Relaxed structures: P63/mmc Re(10-10) on Im-3m W(110)

4 cells of Re(10-10) on 7 of W(110), with [1-21-3] along [1-13]; the film is strained by +2.6% and −1.6% in the plane and −0.1% along its normal. The learned potential PET-MAD placed the film on the substrate, for up to three pairs of terminations. DFT then relaxed up to 6 Å on each side of the interface, with the rest of the substrate held and the rest of the film rigid, and the same atoms of each slab alone.

The interface (Re40W42), relaxed in r2SCAN+rVV10:
82
Lattice="0.9119 5.1584 0 -9.1188 2.5792 0 0 0 38.4" pbc="T T F"
W -4.559 1.292 7.577
W -1.823 1.292 7.577
W -8.206 3.872 7.577
W -5.47 3.872 7.577
W -2.735 3.872 7.577
W 0.001 3.872 7.577
W -6.382 6.451 7.577
W -9.118 2.58 9.728
W -6.382 2.58 9.728
W -3.646 2.58 9.728
W -0.911 2.58 9.728
W -7.294 5.16 9.728
W -4.558 5.16 9.728
W -1.822 5.16 9.728
W -4.559 1.29 11.956
W -1.824 1.29 11.956
W -8.207 3.869 11.956
W -5.471 3.869 11.956
W -2.736 3.869 11.956
W 0 3.869 11.956
W -6.383 6.448 11.956
W -6.378 2.581 14.186
W -3.646 2.584 14.19
W -0.914 2.575 14.19
W -7.301 5.157 14.186
W -4.558 5.161 14.186
W -1.824 5.159 14.191
W 0.91 5.157 14.186
W -4.541 1.313 16.41
W -1.831 1.272 16.43
W -0.019 3.847 16.41
W -8.194 3.855 16.415
W -5.484 3.884 16.415
W -2.729 3.888 16.43
W -6.384 6.449 16.405
W -4.555 5.314 18.549
W -0.89 2.529 18.619
W -3.67 2.631 18.619
W -8.213 7.584 18.55
W -6.349 2.654 18.726
W -7.33 5.085 18.726
W -1.824 5.159 18.921
Re -6.384 6.45 20.747
Re -0.231 0.791 20.805
Re -2.281 2.581 20.792
Re -4.33 4.372 20.804
Re -4.794 1.822 21.336
Re 0.232 3.342 21.333
Re -6.84 3.87 21.429
Re -1.825 5.16 21.589
Re -1.24 1.639 23.129
Re -3.323 3.524 23.129
Re -5.363 5.496 23.089
Re -7.407 7.403 23.089
Re -5.817 2.9 23.771
Re -0.771 4.184 23.832
Re -7.865 4.841 23.77
Re -2.88 6.136 23.832
Re -0.217 0.658 25.444
Re -2.282 2.582 25.44
Re -4.347 4.505 25.444
Re -6.385 6.45 25.439
Re -4.789 1.937 26.199
Re 0.226 3.226 26.199
Re -6.841 3.871 26.199
Re -1.825 5.16 26.199
Re -1.255 1.613 27.806
Re -3.307 3.547 27.806
Re -5.359 5.482 27.806
Re -7.411 7.416 27.806
Re -5.816 2.903 28.611
Re -0.8 4.193 28.611
Re -7.867 4.838 28.611
Re -2.852 6.127 28.611
Re -0.234 0.652 30.194
Re -2.285 2.586 30.194
Re -4.337 4.521 30.194
Re -6.389 6.455 30.194
Re -4.789 1.938 30.824
Re 0.226 3.228 30.824
Re -6.841 3.873 30.824
Re -1.826 5.162 30.824

The strained slab of P63/mmc Re(10-10) alone (Re40), relaxed in r2SCAN+rVV10:
40
Lattice="0.9119 5.1584 0 -9.1188 2.5792 0 0 0 23.04" pbc="T T F"
Re -0.229 0.647 6.523
Re -2.28 2.581 6.523
Re -4.332 4.516 6.523
Re -6.384 6.45 6.523
Re -4.789 1.937 7.157
Re 0.226 3.227 7.157
Re -6.841 3.872 7.157
Re -1.826 5.161 7.157
Re -1.254 1.614 8.765
Re -3.306 3.548 8.765
Re -5.358 5.483 8.765
Re -7.41 7.417 8.765
Re -5.815 2.904 9.514
Re -0.799 4.194 9.514
Re -7.866 4.838 9.514
Re -2.851 6.128 9.514
Re -0.229 0.647 11.138
Re -2.281 2.582 11.138
Re -4.333 4.516 11.138
Re -6.384 6.45 11.138
Re -4.788 1.937 11.9
Re 0.227 3.226 11.9
Re -6.84 3.871 11.9
Re -1.824 5.161 11.9
Re -1.255 1.613 13.507
Re -3.306 3.547 13.507
Re -5.358 5.482 13.507
Re -7.41 7.416 13.507
Re -5.815 2.903 14.312
Re -0.8 4.193 14.312
Re -7.867 4.838 14.312
Re -2.851 6.127 14.312
Re -0.233 0.652 15.895
Re -2.285 2.586 15.895
Re -4.336 4.521 15.895
Re -6.388 6.455 15.895
Re -4.788 1.938 16.525
Re 0.227 3.228 16.525
Re -6.84 3.873 16.525
Re -1.825 5.162 16.525
